Relaxed structures from a DFT study of interstitial O near the interface of amorphous HfO2 on amorphous In3GaZn2O8

They can include metastable forms and reference structures, such as a clean host or a free molecule. Learned potentials proposed many of the starting structures, and made any amorphous part.

A periodic cell (Ga20Hf80In60O321Zn40, charge -2), relaxed in HSE06:
521
Lattice="11 11 0 -11 11 0 0 0 26.6804" pbc="T T T"
O -3.068 11.972 0.034
In 1.694 9.253 0.229
O 4.345 5.749 0.309
O 4.36 16.787 0.323
In 1.734 20.259 0.275
O 5.025 11.057 0.545
O -6.015 11.076 0.593
O -7.513 8.304 0.713
O 3.457 8.287 0.707
Ga 0.804 4.112 0.778
Ga 0.858 15.085 0.764
In -1.384 1.858 0.944
O -0.474 16.406 0.914
O -0.501 5.428 0.955
In -1.349 12.836 0.966
O 0.41 7.796 1.113
Zn -5.958 12.934 1.128
Zn 5.044 12.92 1.098
O 0.44 18.788 1.117
O -3.971 5.336 1.446
Zn 6.914 7.452 1.433
Zn -4.093 7.427 1.454
O -3.587 9.675 1.483
O 7.438 9.665 1.458
O -3.977 16.366 1.465
O -2.142 7.379 1.59
O -2.123 18.377 1.56
In -1.403 9.43 1.789
In -1.392 20.425 1.786
O 0.582 2.61 1.924
In 4.82 9.531 1.944
O 0.694 10.226 1.895
In 1.906 11.948 1.927
In -9.113 11.962 1.931
O 0.619 13.607 1.94
O 0.686 21.228 1.893
O 1.93 5.085 1.993
In -6.149 9.537 1.968
O 1.955 16.082 1.975
In 3.653 6.534 2.074
In 3.669 17.546 2.088
Zn 7.195 11.437 2.226
Zn -3.802 11.46 2.212
In -2.091 16.289 2.338
In -2.11 5.295 2.368
Ga 0.722 6.486 2.412
O -7.465 13.181 2.447
O 3.556 13.168 2.442
Zn 5.931 15.151 2.434
Ga 0.744 17.47 2.407
O -1.774 11.435 2.502
O 9.219 11.437 2.48
O -4.573 13.326 2.535
O 6.433 13.305 2.508
Zn -5.048 15.173 2.482
O -1.842 3.23 2.781
O -5.632 7.648 2.782
O 5.361 7.649 2.753
O -1.826 14.229 2.778
O -7.908 10.43 2.93
O 3.103 10.426 2.932
Zn 3.01 3.849 3.279
O 2.121 7.379 3.265
Zn 3.024 14.837 3.275
O 2.127 18.377 3.268
O 4.605 16.054 3.447
O 4.593 5.065 3.454
O -5.234 10.743 3.545
O 5.766 10.723 3.524
O -0.509 5.999 3.677
In 1.513 9.266 3.683
O -0.504 16.995 3.654
In 1.516 20.265 3.69
Zn -6.801 11.864 3.844
Zn 4.209 11.859 3.847
O -0.757 9.115 3.887
O -0.756 20.117 3.882
In -0.006 3.36 4.004
Zn -3.233 13.433 3.973
Zn 7.748 13.438 3.965
In 0.004 14.351 4.008
O -3.1 16.639 4.241
O 0.645 1.29 4.313
O -3.111 5.645 4.256
O 0.646 12.285 4.33
In -1.077 11.126 4.533
In 9.92 11.135 4.516
In -5.25 6.591 4.67
In 5.744 6.602 4.657
In -1.785 7.411 4.67
In -1.784 18.403 4.656
O 1.838 3.993 4.774
O 1.847 15.002 4.761
O -3.742 8.113 4.881
O 7.259 8.114 4.851
O 7.991 11.69 4.95
O -3.002 11.693 4.966
In -4.39 9.96 5.307
In 6.61 9.955 5.298
O -7.549 12.319 5.511
O 3.457 12.315 5.512
O -1.202 3.682 5.645
O -1.196 14.685 5.644
O 3.811 6.914 5.676
O -9.18 9.299 5.742
O 1.818 9.31 5.737
O -3.935 14.105 5.69
O 7.059 14.1 5.687
O 3.813 17.907 5.682
Ga -2.91 15.663 5.849
Ga -2.915 4.658 5.856
In 2.594 5.265 6.223
In 2.594 16.259 6.226
O -6.285 9.711 6.311
O 4.719 9.71 6.306
In -9.49 12.106 6.254
In 1.514 12.09 6.262
O -4.689 16.531 6.343
O -4.694 5.519 6.357
Ga -7.673 8.473 6.51
Ga 3.324 8.479 6.505
O -0.375 11.011 6.542
O 10.626 11.018 6.526
O -1.119 18.907 6.544
O -1.116 7.908 6.557
Ga -6.76 11.404 6.914
Ga 4.244 11.401 6.918
Zn -5.494 14.6 6.87
Zn 5.502 14.596 6.879
Zn 0.297 9.154 6.982
In -3.393 12.424 6.966
In 7.608 12.423 6.958
Zn 0.291 20.157 6.971
O -3.596 10.359 7.205
O 7.409 10.357 7.191
O -5.452 12.573 7.403
O 5.551 12.572 7.403
O 3.835 4.264 7.49
O -2.197 5.292 7.462
O 1.013 5.495 7.487
O 3.829 15.259 7.499
O -2.196 16.293 7.458
O 1.01 16.495 7.486
In -0.431 3.956 7.665
In -0.431 14.953 7.668
O 0.84 2.231 7.92
Ga -1.861 7.024 7.944
O -8.281 11.269 7.912
O 2.722 11.261 7.912
O 0.84 13.227 7.922
Ga -1.861 18.026 7.935
O -1.929 2.297 8.065
O -1.927 13.297 8.07
Zn -4.648 6.046 8.177
O 2.796 8.101 8.232
Zn -4.646 17.047 8.168
O 2.807 19.098 8.241
In -0.708 11.561 8.58
In 10.294 11.564 8.568
O -3.47 7.54 8.741
O 7.529 7.543 8.73
O -4.668 15.074 8.803
O 6.327 15.07 8.812
O 0.466 9.746 8.87
O 0.466 20.748 8.857
Zn 1.472 6.704 8.981
Zn 1.469 17.705 8.978
In -3.977 9.642 9.087
In 7.022 9.646 9.076
O -0.596 6.998 9.284
O -0.598 18.005 9.28
Zn -5.582 12.305 9.421
Zn 5.416 12.311 9.423
Zn -8.877 12.91 9.364
Zn 2.112 12.909 9.369
In 4.303 4.449 9.54
In -8.39 9.764 9.528
In 2.609 9.76 9.532
In 4.298 15.447 9.549
O -5.989 10.375 9.575
O 5.014 10.378 9.562
In -2.98 3.347 9.743
O -1.974 10.027 9.736
O 9.026 10.028 9.72
O -3.712 12.243 9.721
O 7.287 12.243 9.715
In -2.98 14.346 9.743
O -0.967 4.213 9.787
O -5.739 6.402 9.831
O 5.262 6.405 9.83
O -0.969 15.214 9.789
O -7.02 13.441 9.886
O 3.971 13.436 9.885
O 2.657 5.627 10.24
O 2.649 16.631 10.244
Ga -0.506 8.781 10.26
Ga -0.508 19.786 10.251
O -0.581 1.178 10.519
O -0.586 12.179 10.532
O 1.318 8.007 10.704
O -8.687 11.422 10.741
O 2.301 11.421 10.743
O 1.322 19.02 10.698
Ga -1.204 5.882 10.772
Ga -1.207 16.885 10.766
In -4.002 7.034 10.997
In 6.996 7.038 10.984
O 6.643 9.055 11.146
In 3.763 18.153 11.136
O 1.642 2.933 11.177
O -2.995 5.249 11.156
In 3.77 7.143 11.155
O -4.359 9.052 11.156
In 8.513 11.566 11.243
O 1.631 13.937 11.177
O -3 16.252 11.15
O -1.84 7.642 11.317
In -2.49 11.567 11.257
O -1.846 18.645 11.315
O -7.428 9.121 11.533
O 3.577 9.119 11.513
Ga -5.839 10.111 11.547
Ga 5.162 10.109 11.534
In -0.395 3.004 11.591
In -0.401 14.004 11.609
O -2.489 2.687 11.756
O -2.498 13.692 11.761
Zn -10.243 11.369 11.854
Zn 0.752 11.365 11.872
In -7.434 12.896 11.927
In 3.55 12.895 11.925
In 2.029 4.747 12.1
O -0.202 9.659 12.083
O -6.956 15.041 12.112
O 4.033 15.043 12.096
In 2.022 15.748 12.105
O -0.13 16.22 12.148
O -0.207 20.671 12.064
O -0.13 5.203 12.157
O -5.574 11.867 12.215
O 5.409 11.863 12.209
O -5.607 6.72 12.536
O 5.415 6.717 12.55
In 1.312 8.28 12.777
In 1.318 19.309 12.771
Zn -2.96 4.19 12.896
Zn -2.981 15.2 12.888
O -2.937 10.685 13.034
O 8.055 10.687 13.016
O 2.616 6.555 13.13
In -1.883 8.775 13.081
In -1.884 19.787 13.072
O -0.174 1.494 13.163
O -0.207 12.483 13.175
O 2.581 17.562 13.151
Ga 4.964 5.069 13.289
Ga 4.968 16.067 13.265
O -8.381 11.989 13.562
O 2.581 11.997 13.55
O -5.784 9.847 13.663
O 5.21 9.838 13.656
O -0.31 7.453 13.845
O 6.378 15.043 13.763
O -4.619 15.057 13.801
O -0.307 18.483 13.836
O 1.229 3.899 13.94
O 1.19 14.89 13.934
O -3.277 7.677 14.04
Zn -5.133 8.028 13.972
Zn 5.865 8.032 13.981
O 7.728 7.743 14.092
Hf -4.625 11.39 14.243
Hf 6.368 11.387 14.23
Zn -7.618 10.351 14.34
Zn 3.368 10.357 14.301
Hf -0.032 16.568 14.343
O -1.808 4.559 14.404
Hf -0.035 5.542 14.366
O -1.811 15.596 14.379
O 2.265 8.734 14.597
O 2.241 19.752 14.617
Hf 1.201 2.004 14.705
Zn -1.222 11.7 14.74
Zn 9.796 11.721 14.716
Hf 1.163 12.986 14.723
O 4.327 5.281 15.025
O 4.319 16.27 14.998
O -5.783 12.896 15.112
O 5.19 12.888 15.08
Hf 3.138 6.995 15.35
Hf 3.122 17.977 15.328
O -10.498 10.94 15.397
O 0.502 10.97 15.435
O -2.91 11.336 15.444
O 8.094 11.387 15.403
Zn -2.722 6.683 15.544
O -6.13 7.964 15.633
Zn -2.718 17.75 15.584
O -0.55 2.43 15.67
O 4.909 7.956 15.679
O -0.616 13.428 15.688
Hf 5.825 14.848 15.749
O 1.484 5.893 15.788
Hf -5.17 14.859 15.786
O 1.467 16.878 15.787
O -0.996 5.92 16.238
O -5.154 10.744 16.179
O 3.153 10.694 16.229
O 5.88 10.751 16.186
O -1.001 16.962 16.22
O -7.885 10.705 16.286
O -8.539 13.365 16.252
O 2.427 13.359 16.259
Hf -1.756 3.845 16.445
O -4.018 5.38 16.354
O -3.495 13.754 16.382
O 7.495 13.753 16.355
Hf -1.788 14.902 16.39
O -4.004 16.408 16.377
Hf -9.627 9.73 16.7
Hf 1.403 9.732 16.738
Hf -6.638 12.17 16.89
Hf 4.326 12.19 16.854
O -3.359 7.891 17.013
O 7.657 7.926 17.087
O 2.478 7.806 17.229
Hf -5.204 8.915 17.204
Hf 5.828 8.922 17.215
O 2.434 18.806 17.208
O -0.201 8.271 17.33
Hf 7.796 11.892 17.332
O -6.304 14.343 17.348
O 4.735 14.34 17.335
Hf -3.232 11.869 17.371
O -0.214 19.285 17.395
O 0.14 4.112 17.606
Hf 0.649 6.395 17.617
O 0.043 15.075 17.592
Hf 0.62 17.402 17.607
O 9.495 10.687 17.695
Hf 2.024 3.304 17.934
O -1.567 10.683 17.92
Hf 1.886 14.253 17.959
O -2.373 4.637 18.221
O -2.368 15.643 18.198
O -1.753 2.077 18.264
Hf -3.964 5.982 18.326
O -5.736 7.305 18.323
Hf -1.952 8.731 18.307
O 5.935 12.241 18.325
O 5.312 7.393 18.441
O -5.023 12.235 18.363
Hf -3.911 17.012 18.362
Hf -1.946 19.819 18.391
O -6.494 9.895 18.512
O -3.838 9.904 18.491
O 4.525 9.898 18.514
O 7.236 10.025 18.534
O 1.549 10.55 18.484
O -9.689 10.67 18.487
O -1.975 13.003 18.554
O 2.181 5.188 18.691
O -7.61 12.883 18.704
O 3.325 12.9 18.679
O 2.117 16.139 18.676
O 0.906 2.135 19.131
O 0.815 13.158 19.249
Hf -0.486 0.569 19.256
O -5.024 15.784 19.298
Hf -0.951 3.7 19.446
Hf -7.353 8.107 19.378
Hf 3.625 8.199 19.424
Hf 5.21 13.957 19.439
O 5.995 15.762 19.361
O -0.314 5.924 19.492
O -2.736 7.151 19.466
Hf -5.716 13.954 19.48
Hf -0.988 14.661 19.452
O -0.31 16.926 19.482
O -2.661 18.198 19.517
O 1.56 7.74 19.782
Hf -1.229 11.433 19.84
O 1.554 18.758 19.783
O -0.938 9.174 20.019
Hf 5.869 10.729 20.038
Hf 2.332 11.683 20.019
O -0.944 20.497 20.031
Hf -8.443 11.67 20.119
Hf -5 10.571 20.177
O 6.815 13.377 20.496
Hf 1.551 5.811 20.62
O 3.659 6.56 20.625
O -4.176 13.451 20.613
Hf 1.549 16.81 20.62
O 3.629 17.434 20.568
O -1.142 1.96 20.727
O -5.946 8.782 20.7
O -6.425 11.964 20.748
O 4.468 12.039 20.703
O -2.342 15.582 20.684
O -2.259 4.542 20.765
O -8.198 9.744 20.768
O 2.668 9.776 20.842
O -2.905 10.785 20.799
O 5.022 9.044 20.901
O 0.516 4.016 21.006
O -10.312 11.206 21.021
O 0.456 11.188 21.005
O -1.315 13.152 20.995
Hf -1.715 6.431 21.126
O -6.687 14.688 21.143
O 0.442 15.087 21.072
Hf -1.651 17.365 21.129
Hf 0.686 9.06 21.245
O 4.316 14.67 21.161
Hf 0.807 20.098 21.245
O 7.3 10.602 21.397
O 2.267 12.919 21.742
O -8.658 12.98 21.7
O 0.12 6.982 21.899
Hf 7.456 14.483 21.948
O 0.155 18.028 21.892
Hf -3.407 14.495 22.043
Hf 0.375 2.194 22.064
O -2.995 7.703 22.078
Hf 0.352 13.269 22.148
O -2.897 18.621 22.115
Hf 4.435 5.514 22.189
Hf 4.408 16.5 22.208
O -4.869 10.165 22.251
O -4.569 5.212 22.379
O -4.548 16.215 22.4
O 2.289 5.654 22.514
O 2.287 16.656 22.524
Hf 3.875 9.168 22.61
Hf -6.837 9.262 22.555
Hf -2.981 9.653 22.621
Hf 4.131 13.139 22.632
Hf 8.256 9.54 22.668
Hf -6.822 13.195 22.684
O -0.844 9.457 22.798
O 2.102 19.577 22.825
O -0.723 20.44 22.822
O 1.957 8.554 22.882
O -2.1 5.478 23.076
O 4.227 11.048 23.135
O -2.099 16.34 23.073
O -6.121 7.381 23.244
O -7.064 11.174 23.212
O 6.182 13.356 23.25
O -2.16 2.691 23.283
O 4.786 7.388 23.267
O -4.791 13.41 23.312
O -2.128 13.672 23.471
O 4.068 4.109 23.615
O 4.045 15.057 23.627
O 0.632 0.736 23.734
O 0.566 11.721 23.735
O 0.397 3.298 23.809
Hf -3.72 6.629 23.775
Hf 1.354 6.844 23.82
Hf -3.681 17.583 23.793
Hf 1.413 17.921 23.792
O 0.444 14.314 23.871
O 8.634 10.948 24.247
O -3.63 8.625 24.347
O 7.335 8.648 24.27
O -2.461 10.969 24.264
Hf -1.331 4.278 24.555
Hf -0.554 10.267 24.645
O 3.2 12.825 24.563
Hf 7.52 12.733 24.669
O -7.754 13.018 24.674
Hf -1.293 15.28 24.654
Hf -0.454 21.305 24.692
O -7.093 9.247 24.836
Hf -3.511 12.782 24.79
O 3.748 9.219 24.863
O -0.01 16.971 24.917
O -5.21 5.827 24.998
O -0.047 5.921 24.95
O 5.816 5.853 25.006
O 2.822 6.294 25.043
O 6.145 11.194 24.952
O -4.903 11.252 25.023
O 2.858 17.336 25.03
O 0.549 8.523 25.233
O 0.631 19.57 25.246
Hf 1.146 1.987 25.265
Hf 4.136 11.135 25.269
Hf -6.904 11.187 25.291
Hf 1.168 12.901 25.282
O -2.966 3.505 25.524
O -2.56 6.195 25.495
O -2.508 17.227 25.465
Hf 3.831 4.29 25.578
Hf -6.467 7.42 25.56
Hf 4.497 7.386 25.567
Hf 3.861 15.362 25.59
O -2.933 14.549 25.664
Hf -3.715 9.895 26.069
Hf 7.318 9.898 26.057
O -0.17 0.647 26.194
O -0.423 3.184 26.215
O -1.703 9.185 26.244
O -0.169 11.584 26.198
O -0.373 14.133 26.244
O -1.668 20.18 26.213
O 2.131 3.567 26.321
Zn -4.221 4.736 26.311
O 2.19 14.521 26.296
Hf -0.976 7.14 26.363
O -5.699 14.192 26.388
O 5.278 14.206 26.389
Zn -4.279 15.736 26.352
Hf -0.919 18.151 26.353
O 6.037 8.333 26.549
O -8.653 11.318 26.5
O 2.373 11.308 26.512
O -4.951 8.316 26.595
O 7.937 11.968 26.645
